Relaxed structures: R-3 ScCl3(0001) on P63/mmc MoS2(0001)

1 cell of ScCl3(0001) on 4 of MoS2(0001), with [2-1-10] along [11-20]; the film is strained by +0.0% and +0.0% in the plane and +0.5% along its normal. The learned potential PET-MAD placed the film on the substrate, for up to three pairs of terminations. DFT then relaxed up to 6 Å on each side of the interface, with the rest of the substrate held and the rest of the film rigid, and the same atoms of each slab alone.

The strained slab of R-3 ScCl3(0001) alone (24 Cl and 8 Sc atoms), relaxed in r2SCAN+rVV10:
32
Lattice="6.3495 0 0 -3.1748 5.4989 0 0 0 33.6" pbc="T T F"
Cl 5.807 0.684 6.532
Cl 2.399 2.656 6.535
Cl -0.539 4.622 6.534
Sc 1.496 0.824 7.951
Sc 1.498 4.49 7.958
Cl 3.537 0.694 9.367
Cl 0.587 2.652 9.365
Cl 3.539 4.618 9.368
Cl 5.569 0.834 12.429
Cl 2.652 2.79 12.429
Cl -0.548 4.342 12.428
Sc 1.499 4.488 13.841
Sc 4.674 2.655 13.866
Cl 3.778 0.809 15.278
Cl 0.372 2.799 15.276
Cl 3.525 4.357 15.277
Cl -0.523 0.957 18.326
Cl 2.627 2.509 18.326
Cl -0.781 4.5 18.326
Sc 4.674 2.655 19.739
Sc 1.5 0.823 19.763
Cl 3.547 0.966 21.173
Cl 0.35 2.524 21.174
Cl -2.572 4.475 21.175
Cl 5.805 0.688 24.232
Cl 2.406 2.655 24.233
Cl -0.54 4.614 24.235
Sc 1.498 0.821 25.647
Sc 1.498 4.486 25.647
Cl 3.536 0.686 27.067
Cl 0.597 2.652 27.068
Cl 3.538 4.624 27.067
